Relaxed point defects in TiSe4Li3Tl (Pnma)

Each is one defect in a periodic cell, named by the atoms that it adds and removes. Nearby atoms may have rearranged, and its site needn't be the most stable one. Unless it was free, the lattice is the bulk crystal's, which may come from another functional.

Se in place of one Ti atom (Li24Se33Ti7Tl8, charge +1, atomic moments summing to 0.6 μB), relaxed in r2SCAN+rVV10:
72
Lattice="0 8.5449 -7.6889 0 8.5449 7.6889 14.059 0 0" pbc="T T T"
Li 11.568 8.538 -6.656
Se 2.477 8.658 -6.214
Se 5.685 6.464 -5.456
Se 9.437 8.679 -5.377
Se 6.133 10.678 -5.421
Li 8.252 6.422 -4.894
Li 4.621 8.746 -4.835
Ti 8.389 10.682 -4.623
Tl 0.002 8.521 -3.727
Tl 0.063 12.823 -3.743
Ti 5.703 6.424 -3.071
Li 9.494 4.391 -2.796
Li 9.522 8.415 -2.784
Li 5.848 10.676 -2.786
Li 9.521 12.949 -2.795
Se 4.672 4.404 -2.341
Se 7.966 6.413 -2.293
Se 4.673 8.425 -2.286
Se 4.679 12.931 -2.266
Se 8.363 10.682 -2.243
Se 0.97 6.406 -1.594
Se 11.725 8.418 -1.55
Se 1.287 10.674 -1.564
Se 11.744 12.927 -1.599
Se 0.978 14.953 -1.608
Se 1.141 2.125 -1.511
Se 11.672 4.46 -1.506
Li 2.487 4.365 -1.164
Li 12.629 2.132 -0.993
Li 2.506 8.437 -1.024
Li 12.816 10.672 -1.008
Li 2.504 12.917 -1.021
Ti 12.775 6.429 -0.768
Ti 12.773 14.922 -0.807
Tl 7.029 4.266 -0.027
Tl 7.035 8.533 -0.006
Tl 7.055 12.832 -0.001
Ti 1.288 10.681 0.815
Se 1.229 2.138 0.903
Li 1.257 6.416 1.016
Li 11.543 12.688 1.02
Li 1.231 14.942 1.002
Li 11.574 4.27 1.079
Li 11.554 8.661 1.067
Se 2.517 4.163 1.452
Se 12.824 6.446 1.62
Se 2.343 8.683 1.572
Se 13.075 10.68 1.583
Se 2.328 12.687 1.574
Se 12.799 14.906 1.577
Se 12.906 2.126 1.681
Se 5.665 6.351 2.245
Se 6.071 10.685 2.23
Se 9.412 4.147 2.303
Se 9.372 8.67 2.295
Se 9.389 12.692 2.303
Li 8.233 6.397 2.792
Li 4.561 8.653 2.769
Li 4.558 12.716 2.753
Li 4.619 4.062 2.877
Ti 8.331 10.684 3.037
Tl 14.033 8.573 3.82
Tl 13.99 12.805 3.813
Ti 5.699 6.393 4.631
Li 5.789 10.685 4.837
Li 9.488 8.426 4.88
Se 7.968 6.405 5.394
Se 4.678 8.419 5.366
Se 8.31 10.682 5.419
Se 11.679 8.351 6.142
Li 2.495 8.444 6.549
Tl 7.056 8.548 7.667

Se in place of one Ti atom (Li24Se33Ti7Tl8, charge -3, atomic moments summing to 0.6 μB), loosely relaxed in r2SCAN+rVV10:
72
Lattice="0 8.5449 -7.6889 0 8.5449 7.6889 14.059 0 0" pbc="T T T"
Tl 6.891 8.62 -7.573
Li 11.515 8.691 -6.645
Se 2.454 8.602 -6.201
Se 5.805 6.404 -5.438
Se 9.293 8.669 -5.343
Se 5.99 10.64 -5.228
Li 8.308 6.361 -4.792
Li 4.424 8.588 -4.824
Ti 8.279 10.672 -4.549
Tl 0.188 8.65 -4.176
Ti 5.74 6.354 -3.059
Li 9.543 4.309 -2.654
Li 9.502 8.385 -2.746
Li 5.742 10.638 -2.665
Li 9.499 12.916 -2.735
Se 4.582 4.4 -2.47
Se 7.984 6.315 -2.199
Se 4.69 8.326 -2.209
Se 8.299 10.651 -2.163
Se 4.727 12.989 -2.137
Se 1.293 10.679 -1.651
Se 0.941 6.309 -1.639
Se 0.936 15.001 -1.571
Se 11.756 4.245 -1.515
Se 11.657 8.326 -1.521
Se 11.651 12.96 -1.496
Li 2.273 4.038 -1.134
Li 2.376 8.361 -1.149
Li 12.792 10.625 -1.115
Li 2.391 12.969 -1.109
Ti 12.751 6.301 -0.854
Ti 12.735 14.997 -0.807
Li 13.536 2.215 -0.622
Tl 7.083 8.459 0.047
Tl 7.114 12.821 0.077
Tl 6.454 4.248 0.154
Ti 1.314 10.664 0.725
Li 1.324 6.314 0.934
Li 1.246 15.022 1.004
Li 11.481 4.071 1.055
Se 3.196 4.617 1.124
Li 11.658 8.544 1.051
Li 11.65 12.718 1.081
Se 1.383 2.962 1.399
Se 2.383 8.663 1.421
Se 2.353 12.676 1.444
Se 12.796 6.287 1.513
Se 13.099 10.635 1.471
Se 12.727 15.003 1.558
Se 12.718 2.105 1.879
Se 6.072 10.634 2.251
Se 9.241 4.153 2.356
Se 5.861 6.504 2.437
Se 9.459 8.692 2.404
Se 9.434 12.636 2.398
Li 4.52 12.716 2.677
Li 4.427 8.642 2.875
Li 4.617 4.215 3.019
Li 8.345 6.457 2.986
Ti 8.319 10.658 3.118
Tl 13.961 4.187 3.739
Tl 0.001 8.541 3.829
Tl 0.001 12.712 3.822
Ti 5.773 6.468 4.792
Li 5.69 10.67 4.841
Li 9.568 8.505 5.034
Se 1.36 10.61 5.334
Se 4.622 8.41 5.478
Se 8.204 10.681 5.486
Se 8.046 6.47 5.591
Se 11.763 8.499 6.182
Li 2.267 8.725 6.7

Se in place of one Tl atom (Li24Se33Ti8Tl7, charge +3), loosely relaxed in r2SCAN+rVV10:
72
Lattice="0 8.5449 -7.6889 0 8.5449 7.6889 14.059 0 0" pbc="T T T"
Li 11.55 8.639 -6.488
Se 5.707 6.438 -5.46
Se 9.299 8.689 -5.454
Se 6.006 10.678 -5.458
Se 1.975 8.549 -5.283
Li 8.256 6.396 -4.932
Li 4.63 8.668 -4.791
Ti 8.28 10.69 -4.672
Se 0.283 8.432 -3.566
Ti 5.755 6.377 -3.079
Li 9.538 4.362 -2.864
Li 9.463 8.42 -2.888
Li 5.782 10.72 -2.807
Li 9.466 12.942 -2.841
Se 4.622 4.397 -2.382
Se 8.015 6.368 -2.308
Se 8.314 10.675 -2.287
Se 4.709 13.01 -2.29
Se 1.019 6.664 -2.238
Se 4.768 8.4 -2.248
Se 11.783 8.463 -1.78
Se 1.235 10.762 -1.693
Se 11.78 4.454 -1.612
Se 11.615 13.041 -1.531
Se 0.914 14.966 -1.462
Se 1.257 1.952 -1.208
Li 2.625 8.571 -1.1
Li 12.729 10.801 -1.1
Li 2.54 13.008 -1.099
Ti 12.81 6.485 -1.022
Li 12.738 2.147 -0.851
Li 3.009 3.701 -0.678
Ti 12.694 14.985 -0.685
Tl 7.069 4.238 -0.054
Tl 7.074 12.855 -0.058
Tl 7.077 8.525 -0.031
Ti 1.231 10.64 0.71
Li 11.562 8.648 0.911
Li 11.551 4.33 1.03
Li 11.498 12.694 1.028
Ti 1.12 2.052 1.149
Li 1.146 14.85 1.129
Se 12.957 6.497 1.331
Li 1.446 6.343 1.369
Se 2.337 8.675 1.446
Se 13.041 10.655 1.511
Se 2.328 12.598 1.477
Se 12.705 14.909 1.692
Se 12.95 2.197 1.836
Se 2.317 3.996 1.773
Se 9.358 4.131 2.243
Se 5.732 6.408 2.201
Se 9.412 8.656 2.186
Se 6.077 10.681 2.152
Se 9.35 12.679 2.242
Li 4.571 8.683 2.689
Li 4.559 12.698 2.69
Li 4.622 4.169 2.823
Li 8.271 6.41 2.756
Ti 8.331 10.655 2.969
Tl 14.005 12.693 3.666
Tl 13.874 4.454 3.953
Tl 13.904 8.598 3.953
Ti 5.751 6.458 4.583
Li 9.56 8.423 4.835
Li 5.827 10.727 4.764
Se 4.718 8.488 5.33
Se 8.343 10.669 5.348
Se 8 6.447 5.366
Li 2.508 8.315 6.33
Se 11.666 8.453 6.257
Tl 7.079 8.581 7.609

Se in place of one Tl atom (Li24Se33Ti8Tl7, charge +1), loosely relaxed in r2SCAN+rVV10:
72
Lattice="0 8.5449 -7.6889 0 8.5449 7.6889 14.059 0 0" pbc="T T T"
Li 11.534 8.598 -6.623
Se 5.723 6.455 -5.443
Se 1.911 8.509 -5.433
Se 9.345 8.702 -5.415
Se 5.997 10.654 -5.439
Li 8.274 6.411 -4.907
Li 4.476 8.647 -4.789
Ti 8.281 10.69 -4.665
Tl 0.059 12.813 -3.703
Se 0.133 8.25 -3.642
Ti 5.755 6.404 -3.063
Li 9.493 8.445 -2.862
Li 9.539 4.373 -2.832
Li 5.759 10.691 -2.809
Li 9.457 12.92 -2.85
Se 4.675 4.399 -2.354
Se 8.025 6.393 -2.289
Se 4.727 8.387 -2.254
Se 8.295 10.676 -2.284
Se 4.672 12.991 -2.298
Se 1.029 6.719 -2.036
Se 11.837 8.468 -1.788
Se 11.681 12.907 -1.708
Se 11.748 4.465 -1.542
Se 1.434 10.845 -1.512
Se 0.911 14.948 -1.531
Se 1.222 1.9 -1.3
Li 12.949 10.734 -1.118
Ti 12.829 6.481 -0.963
Li 2.576 8.617 -1.02
Li 12.723 2.131 -0.919
Li 2.771 3.841 -0.917
Li 2.568 13.046 -0.913
Ti 12.655 14.921 -0.864
Tl 7.033 4.252 -0.024
Tl 7.068 8.52 -0.009
Tl 7.048 12.843 -0.027
Ti 1.338 10.761 0.829
Li 11.45 12.603 0.855
Li 11.629 8.689 0.978
Ti 1.128 2.023 1.067
Li 11.585 4.304 1.081
Li 1.021 14.909 1.072
Li 1.478 6.433 1.243
Se 12.972 6.494 1.393
Se 13.09 10.697 1.495
Se 12.549 14.828 1.474
Se 2.329 4.028 1.571
Se 2.399 8.747 1.557
Se 12.941 2.146 1.737
Se 2.313 12.774 1.662
Se 5.727 6.401 2.238
Se 9.453 8.672 2.248
Se 6.101 10.686 2.205
Se 9.351 4.138 2.253
Se 9.391 12.684 2.272
Li 4.575 12.721 2.747
Li 4.556 4.161 2.812
Li 8.27 6.425 2.784
Li 4.595 8.681 2.762
Ti 8.364 10.67 3.003
Tl 13.884 12.843 3.638
Tl 13.987 8.608 3.862
Ti 5.732 6.428 4.616
Li 9.509 8.43 4.85
Li 5.832 10.703 4.804
Se 7.994 6.42 5.391
Se 4.7 8.455 5.368
Se 8.342 10.684 5.382
Se 11.656 8.431 6.136
Li 2.503 8.282 6.449
Tl 7.07 8.563 7.658

Se in place of one Tl atom (Li24Se33Ti8Tl7, charge +2, atomic moments summing to 0.7 μB), loosely relaxed in r2SCAN+rVV10:
72
Lattice="0 8.5449 -7.6889 0 8.5449 7.6889 14.059 0 0" pbc="T T T"
Li 11.527 8.605 -6.519
Se 6.016 10.684 -5.453
Se 5.7 6.444 -5.44
Se 1.957 8.524 -5.363
Se 9.317 8.692 -5.413
Li 8.25 6.402 -4.906
Li 4.61 8.671 -4.787
Ti 8.297 10.704 -4.67
Se 0.214 8.39 -3.682
Tl 13.964 12.928 -3.717
Ti 5.736 6.399 -3.061
Li 9.428 8.442 -2.865
Li 9.528 4.377 -2.837
Li 5.779 10.728 -2.813
Li 9.469 12.941 -2.845
Se 4.632 4.406 -2.364
Se 7.999 6.382 -2.291
Se 4.747 8.413 -2.267
Se 8.306 10.698 -2.29
Se 4.677 13.01 -2.308
Se 0.991 6.708 -2.248
Se 11.765 8.472 -1.795
Se 11.766 4.468 -1.583
Se 1.291 10.783 -1.64
Se 11.641 12.998 -1.558
Se 0.913 14.947 -1.475
Se 1.217 1.923 -1.262
Li 2.603 8.591 -1.095
Li 12.808 10.767 -1.111
Ti 12.804 6.503 -1.021
Li 2.549 12.993 -1.021
Li 12.709 2.132 -0.883
Li 2.922 3.722 -0.775
Ti 12.691 14.961 -0.717
Tl 7.058 4.255 -0.033
Tl 7.085 8.538 -0.009
Tl 7.064 12.858 -0.035
Ti 1.28 10.674 0.743
Li 11.558 8.665 0.922
Li 11.571 4.346 1.042
Li 11.488 12.646 0.997
Ti 1.115 2.033 1.095
Li 1.125 14.847 1.117
Li 1.472 6.366 1.322
Se 12.981 6.512 1.329
Se 2.372 8.691 1.466
Se 13.066 10.65 1.496
Se 2.332 12.641 1.557
Se 2.315 3.993 1.679
Se 12.676 14.867 1.658
Se 12.95 2.163 1.805
Se 5.733 6.407 2.21
Se 6.114 10.696 2.193
Se 9.383 4.146 2.255
Se 9.456 8.669 2.264
Se 9.384 12.695 2.283
Li 4.6 8.692 2.706
Li 4.575 12.705 2.733
Li 4.593 4.176 2.818
Li 8.274 6.421 2.771
Ti 8.372 10.673 3.006
Tl 13.993 12.661 3.688
Tl 13.894 8.57 3.875
Ti 5.738 6.448 4.59
Li 5.843 10.734 4.789
Li 9.523 8.432 4.867
Se 4.715 8.491 5.316
Se 7.992 6.432 5.377
Se 8.349 10.685 5.385
Se 11.659 8.425 6.237
Li 2.497 8.297 6.27
Tl 7.068 8.567 7.64

Li in place of one Se atom (Li25Se31Ti8Tl8, charge +1), loosely relaxed in r2SCAN+rVV10:
72
Lattice="0 8.5449 -7.6889 0 8.5449 7.6889 14.059 0 0" pbc="T T T"
Li 11.465 8.577 -6.592
Se 5.572 6.523 -5.496
Se 9.196 8.697 -5.378
Se 5.994 10.673 -5.438
Li 4.024 8.705 -5.109
Li 8.161 6.289 -5.005
Ti 8.293 10.809 -4.712
Li 6.828 8.569 -4.051
Tl 0.183 8.501 -3.8
Tl 13.993 12.768 -3.84
Ti 5.521 6.36 -3.106
Li 9.496 4.435 -2.857
Li 9.573 8.486 -2.798
Li 5.616 10.839 -2.826
Li 9.502 12.981 -2.809
Se 4.554 8.458 -2.488
Se 4.52 4.356 -2.368
Se 7.824 6.488 -2.421
Se 8.18 10.686 -2.337
Se 4.581 13.07 -2.312
Se 11.77 8.374 -1.623
Se 1.261 10.655 -1.574
Se 0.903 14.945 -1.558
Se 1.211 2.012 -1.541
Se 11.642 4.378 -1.527
Se 0.975 6.323 -1.543
Se 11.641 12.927 -1.506
Li 12.718 2.078 -0.979
Li 2.397 4.239 -0.991
Li 2.44 8.397 -1.015
Li 12.787 10.673 -1.028
Li 2.395 12.92 -1.049
Ti 12.754 6.355 -0.794
Ti 12.692 14.935 -0.761
Tl 6.957 4.304 -0.085
Tl 6.981 12.879 -0.08
Tl 6.947 8.564 0.022
Ti 1.159 2.069 0.837
Ti 1.261 10.664 0.801
Li 11.572 8.622 1.003
Li 1.193 15.017 1.019
Li 11.575 4.124 1.064
Li 1.245 6.323 1.074
Li 11.593 12.686 1.074
Se 2.271 12.704 1.525
Se 2.33 3.994 1.622
Se 12.75 6.377 1.579
Se 2.298 8.657 1.558
Se 13.057 10.647 1.574
Se 12.757 14.943 1.621
Se 12.952 2.023 1.658
Se 9.349 4.238 2.249
Se 5.706 6.43 2.195
Se 9.341 8.717 2.207
Se 6.025 10.726 2.162
Se 9.363 12.691 2.227
Li 4.503 8.695 2.716
Li 4.45 12.69 2.695
Li 4.504 4.21 2.784
Li 8.232 6.478 2.771
Ti 8.288 10.712 2.971
Tl 13.949 8.521 3.833
Tl 14.023 12.755 3.868
Ti 5.692 6.466 4.573
Li 9.496 8.481 4.825
Li 5.743 10.725 4.762
Se 4.657 8.478 5.31
Se 7.952 6.454 5.371
Se 8.262 10.731 5.351
Se 11.598 8.365 6.182
Li 2.459 8.365 6.457
Tl 6.989 8.618 7.498

Li in place of one Se atom (Li25Se31Ti8Tl8, charge +3), loosely relaxed in r2SCAN+rVV10:
72
Lattice="0 8.5449 -7.6889 0 8.5449 7.6889 14.059 0 0" pbc="T T T"
Li 11.457 8.662 -6.872
Se 2.264 8.756 -6.503
Se 6.105 10.674 -5.544
Se 5.656 6.448 -5.443
Se 9.446 8.671 -5.417
Li 4.447 8.728 -5.051
Li 8.226 6.456 -4.893
Ti 8.367 10.676 -4.707
Tl 13.945 8.716 -4.185
Tl 13.821 4.738 -3.782
Ti 5.691 6.569 -3.067
Li 5.873 10.67 -2.97
Li 9.338 4.415 -2.792
Li 9.574 8.464 -2.827
Li 9.575 12.892 -2.836
Se 4.583 8.591 -2.364
Se 4.6 12.76 -2.377
Se 7.946 6.52 -2.286
Se 8.337 10.679 -2.329
Se 4.648 4.611 -2.182
Se 11.648 4.615 -1.749
Se 0.936 6.648 -1.6
Se 0.929 14.726 -1.607
Li 12.606 2.139 -1.513
Se 11.737 8.614 -1.478
Se 11.728 12.761 -1.474
Li 2.3 4.472 -1.43
Ti 12.724 6.564 -0.839
Li 12.993 10.69 -0.76
Li 3.101 13.745 -0.76
Ti 12.719 14.805 -0.835
Li 3.186 7.478 -0.724
Tl 7.088 8.607 -0.065
Tl 7.088 12.758 -0.069
Tl 7.084 4.343 0.025
Tl 7.084 17.006 0.023
Ti 1.243 2.139 0.269
Li 3.896 10.655 0.626
Li 11.454 4.159 0.805
Li 1.116 6.411 1.032
Li 1.132 14.965 1.029
Se 13.073 2.138 1.095
Li 11.451 8.685 1.123
Li 11.451 12.689 1.132
Se 2.259 4.073 1.18
Se 12.666 6.368 1.541
Se 12.681 15.001 1.542
Se 2.365 8.792 1.606
Se 2.362 12.535 1.596
Se 13.132 10.682 1.841
Se 5.659 6.365 2.235
Se 9.444 4.135 2.263
Se 9.266 8.7 2.324
Se 5.871 10.684 2.341
Se 9.265 12.666 2.329
Li 4.451 4.081 2.629
Ti 1.268 10.665 2.576
Li 8.23 6.357 2.785
Li 4.559 8.552 2.955
Li 4.545 12.811 2.956
Ti 8.193 10.682 3.084
Tl 13.932 4.108 3.49
Tl 13.812 8.084 3.909
Ti 5.693 6.25 4.617
Li 9.341 8.4 4.891
Li 5.629 10.686 5.033
Se 7.953 6.293 5.391
Se 1.257 10.676 5.419
Se 4.663 8.218 5.494
Se 8.21 10.679 5.459
Se 11.648 8.212 5.946
Li 2.324 8.337 6.272

Li in place of one Se atom (Li25Se31Ti8Tl8, charge -1), relaxed in r2SCAN+rVV10:
72
Lattice="0 8.5449 -7.6889 0 8.5449 7.6889 14.059 0 0" pbc="T T T"
Li 11.599 8.628 -6.588
Se 2.363 8.706 -6.247
Se 6.096 10.681 -5.507
Se 5.749 6.457 -5.435
Se 9.39 8.667 -5.39
Li 4.532 8.689 -5.027
Li 8.249 6.428 -4.842
Ti 8.347 10.675 -4.658
Tl 0.235 8.733 -3.748
Tl 0.213 12.623 -3.745
Ti 5.661 6.533 -3.044
Li 5.844 10.693 -2.921
Li 9.433 4.421 -2.774
Li 9.544 8.464 -2.795
Li 9.536 12.896 -2.794
Se 4.468 8.601 -2.431
Se 4.449 12.763 -2.408
Se 4.646 4.518 -2.254
Se 7.935 6.506 -2.253
Se 8.288 10.678 -2.265
Li 2.807 10.632 -2.168
Se 1.15 2.133 -1.659
Se 0.927 6.372 -1.581
Se 11.767 8.484 -1.634
Se 11.745 12.882 -1.606
Se 0.907 14.995 -1.604
Se 11.608 4.436 -1.522
Li 13.083 10.693 -1.176
Li 2.398 4.328 -1.139
Li 12.686 2.135 -1.009
Li 2.519 13.227 -0.894
Ti 12.709 6.442 -0.816
Li 2.699 7.959 -0.823
Ti 12.696 14.929 -0.813
Tl 7.046 4.322 -0.007
Tl 7.057 17.027 -0.002
Tl 6.947 8.606 0.052
Tl 6.935 12.767 0.054
Ti 1.243 2.13 0.722
Li 11.53 8.72 0.959
Li 11.537 12.658 0.979
Li 11.605 4.189 1.094
Li 1.135 6.332 1.081
Ti 1.446 10.678 1.062
Li 1.153 15.031 1.051
Se 2.35 4.106 1.449
Se 13.131 10.685 1.39
Se 13.06 2.131 1.6
Se 12.696 6.459 1.566
Se 2.423 8.546 1.592
Se 2.421 12.809 1.588
Se 12.715 14.918 1.57
Se 9.393 4.136 2.295
Se 5.726 6.359 2.254
Se 9.331 8.674 2.3
Se 5.998 10.689 2.345
Se 9.33 12.684 2.298
Li 4.513 4.119 2.679
Li 8.233 6.376 2.844
Li 4.569 8.596 2.852
Li 4.566 12.783 2.855
Ti 8.287 10.681 3.082
Tl 13.915 8.55 3.784
Tl 13.953 12.827 3.787
Ti 5.632 6.285 4.648
Li 9.414 8.385 4.925
Li 5.715 10.69 4.948
Se 7.916 6.302 5.428
Se 4.651 8.321 5.426
Se 8.27 10.682 5.46
Se 11.59 8.386 6.176
Li 2.406 8.475 6.542

Li in place of one Se atom (Li25Se31Ti8Tl8, charge +2, atomic moments summing to 0.7 μB), loosely relaxed in r2SCAN+rVV10:
72
Lattice="0 8.5449 -7.6889 0 8.5449 7.6889 14.059 0 0" pbc="T T T"
Li 11.434 8.602 -6.612
Se 5.622 6.534 -5.459
Se 9.217 8.709 -5.364
Se 6.002 10.672 -5.409
Li 8.2 6.302 -4.997
Li 4.366 8.713 -4.942
Ti 8.309 10.818 -4.703
Li 6.954 8.578 -3.901
Tl 13.95 12.779 -3.798
Tl 0.025 8.48 -3.697
Ti 5.561 6.358 -3.072
Li 9.494 4.429 -2.875
Li 9.604 8.481 -2.802
Li 5.661 10.865 -2.795
Li 9.489 12.994 -2.81
Se 4.562 4.353 -2.36
Se 7.862 6.482 -2.398
Se 4.625 8.458 -2.406
Se 8.219 10.679 -2.329
Se 4.583 13.071 -2.321
Se 1.152 2.07 -1.602
Se 11.639 4.414 -1.559
Se 0.968 6.337 -1.56
Se 11.781 8.412 -1.633
Se 1.25 10.62 -1.574
Se 11.615 12.941 -1.504
Se 0.874 14.903 -1.531
Li 2.426 12.863 -1.063
Li 12.64 2.095 -1.023
Li 2.433 4.278 -1.027
Li 2.466 8.381 -0.999
Li 12.779 10.709 -1.015
Ti 12.752 6.373 -0.809
Ti 12.649 14.951 -0.764
Tl 6.982 4.302 -0.074
Tl 6.989 12.87 -0.077
Tl 7.009 8.554 0.061
Ti 1.045 2.222 0.774
Ti 1.258 10.613 0.805
Li 11.533 4.16 1.028
Li 11.555 8.645 0.989
Li 1.035 14.598 0.977
Li 1.217 6.331 1.068
Li 11.562 12.687 1.071
Se 2.351 12.593 1.542
Se 12.881 2.072 1.648
Se 2.321 4.048 1.603
Se 12.726 6.387 1.56
Se 2.274 8.617 1.587
Se 13.051 10.658 1.583
Se 12.694 14.95 1.622
Se 5.709 6.44 2.199
Se 9.368 8.711 2.229
Se 6.043 10.711 2.164
Se 9.355 12.693 2.222
Se 9.348 4.252 2.258
Li 4.508 8.704 2.721
Li 4.524 12.692 2.712
Li 4.511 4.229 2.78
Li 8.229 6.485 2.782
Ti 8.302 10.707 2.982
Tl 13.832 8.499 3.761
Tl 14.013 12.759 3.878
Ti 5.691 6.472 4.576
Li 9.472 8.471 4.824
Li 5.772 10.716 4.765
Se 4.672 8.493 5.332
Se 7.945 6.454 5.383
Se 8.281 10.735 5.361
Li 2.314 8.387 5.987
Se 11.569 8.375 6.175
Tl 7.039 8.626 7.498

Li in place of one Ti atom (Li25Se32Ti7Tl8, charge -3), relaxed in r2SCAN+rVV10:
72
Lattice="0 8.5449 -7.6889 0 8.5449 7.6889 14.059 0 0" pbc="T T T"
Tl 6.888 8.547 -7.621
Li 11.593 8.73 -6.64
Se 2.444 8.484 -6.162
Se 5.831 6.374 -5.398
Se 9.322 8.679 -5.387
Se 6.006 10.68 -5.389
Li 4.448 8.58 -4.893
Li 8.329 6.386 -4.805
Ti 8.277 10.68 -4.626
Tl 0.196 8.656 -4.233
Tl 0.12 4.191 -3.738
Ti 5.755 6.39 -3.029
Li 9.53 8.453 -2.78
Li 5.715 10.681 -2.819
Li 9.53 12.907 -2.782
Li 9.524 4.342 -2.723
Se 4.628 4.44 -2.308
Se 4.702 8.385 -2.264
Se 4.7 12.976 -2.263
Se 8.017 6.386 -2.206
Se 8.252 10.681 -2.244
Se 1.316 2.132 -1.881
Se 11.702 4.384 -1.557
Se 0.919 6.415 -1.59
Se 1.319 10.676 -1.623
Se 0.914 14.944 -1.591
Se 11.634 8.43 -1.477
Se 11.633 12.928 -1.478
Li 2.42 8.404 -1.115
Li 12.842 10.679 -1.102
Li 2.415 12.952 -1.12
Li 2.33 4.257 -0.957
Li 13.064 2.134 -0.89
Ti 12.726 6.41 -0.816
Ti 12.722 14.948 -0.817
Tl 7.047 8.538 0.008
Tl 7.045 12.823 0.01
Tl 6.884 4.27 0.067
Ti 1.339 10.678 0.743
Li 1.372 2.131 0.842
Li 11.592 4.086 1.05
Li 1.252 6.396 1.004
Li 1.249 14.957 1.005
Li 11.646 8.646 1.087
Li 11.643 12.712 1.085
Se 2.451 4.323 1.521
Se 2.409 8.686 1.465
Se 13.138 10.68 1.54
Se 2.414 12.669 1.458
Se 12.962 2.136 1.612
Se 12.734 6.381 1.559
Se 12.731 14.977 1.558
Se 9.318 4.138 2.3
Se 5.829 6.445 2.291
Se 6.044 10.68 2.27
Se 9.405 8.709 2.36
Se 9.402 12.651 2.357
Li 4.452 4.238 2.797
Li 4.507 8.627 2.794
Li 4.509 12.736 2.792
Li 8.328 6.43 2.884
Ti 8.299 10.68 3.096
Tl 0.206 4.156 3.456
Tl 0.111 8.62 3.951
Ti 5.755 6.427 4.661
Li 5.679 10.682 4.871
Li 9.523 8.474 4.967
Se 4.627 8.379 5.383
Se 8.018 6.428 5.485
Se 8.219 10.681 5.471
Se 11.7 8.43 6.132
Li 2.331 8.553 6.737

Li in place of one Ti atom (Li25Se32Ti7Tl8, charge -2, atomic moments summing to 0.7 μB), loosely relaxed in r2SCAN+rVV10:
72
Lattice="0 8.5449 -7.6889 0 8.5449 7.6889 14.059 0 0" pbc="T T T"
Tl 6.924 8.546 -7.629
Li 11.579 8.706 -6.616
Se 2.393 8.466 -6.126
Se 5.815 6.375 -5.391
Se 9.33 8.681 -5.377
Se 6.01 10.68 -5.392
Li 4.463 8.581 -4.889
Li 8.32 6.385 -4.807
Ti 8.279 10.68 -4.628
Tl 0.213 8.644 -4.226
Tl 0.111 4.186 -3.746
Ti 5.746 6.389 -3.022
Li 9.512 8.447 -2.775
Li 5.727 10.68 -2.815
Li 9.511 12.913 -2.777
Li 9.521 4.346 -2.723
Se 4.622 4.434 -2.29
Se 4.698 8.389 -2.271
Se 8.261 10.681 -2.25
Se 4.697 12.971 -2.268
Se 8.009 6.386 -2.207
Se 1.285 2.133 -1.782
Se 0.936 6.434 -1.632
Se 1.283 10.678 -1.65
Se 0.932 14.924 -1.64
Se 11.714 4.374 -1.543
Se 11.649 8.416 -1.504
Se 11.651 12.944 -1.509
Li 2.441 8.429 -1.123
Li 12.816 10.679 -1.095
Li 2.438 12.928 -1.125
Li 2.335 4.296 -0.984
Li 13.003 2.138 -0.933
Ti 12.741 6.41 -0.828
Ti 12.739 14.95 -0.834
Tl 7.045 8.542 0.022
Tl 7.046 12.821 0.025
Tl 6.925 4.269 0.057
Ti 1.313 10.679 0.727
Li 1.391 2.126 0.87
Li 1.257 6.439 0.979
Li 1.253 14.912 0.979
Li 11.576 4.112 1.068
Li 11.625 8.64 1.076
Li 11.623 12.718 1.072
Se 2.399 8.702 1.464
Se 13.12 10.68 1.54
Se 2.404 12.653 1.459
Se 12.768 14.968 1.544
Se 12.996 2.139 1.641
Se 2.398 4.331 1.566
Se 12.77 6.39 1.553
Se 9.328 4.135 2.31
Se 5.813 6.442 2.296
Se 6.05 10.68 2.279
Se 9.408 8.704 2.361
Se 9.406 12.655 2.358
Li 4.468 4.234 2.806
Li 4.511 8.634 2.799
Li 4.512 12.728 2.799
Li 8.319 6.429 2.882
Ti 8.307 10.68 3.095
Tl 0.22 4.165 3.455
Tl 0.103 8.634 3.946
Ti 5.747 6.427 4.667
Li 5.695 10.682 4.881
Li 9.521 8.47 4.968
Se 4.622 8.384 5.397
Se 8.01 6.429 5.483
Se 8.236 10.681 5.471
Se 11.714 8.443 6.148
Li 2.336 8.517 6.706
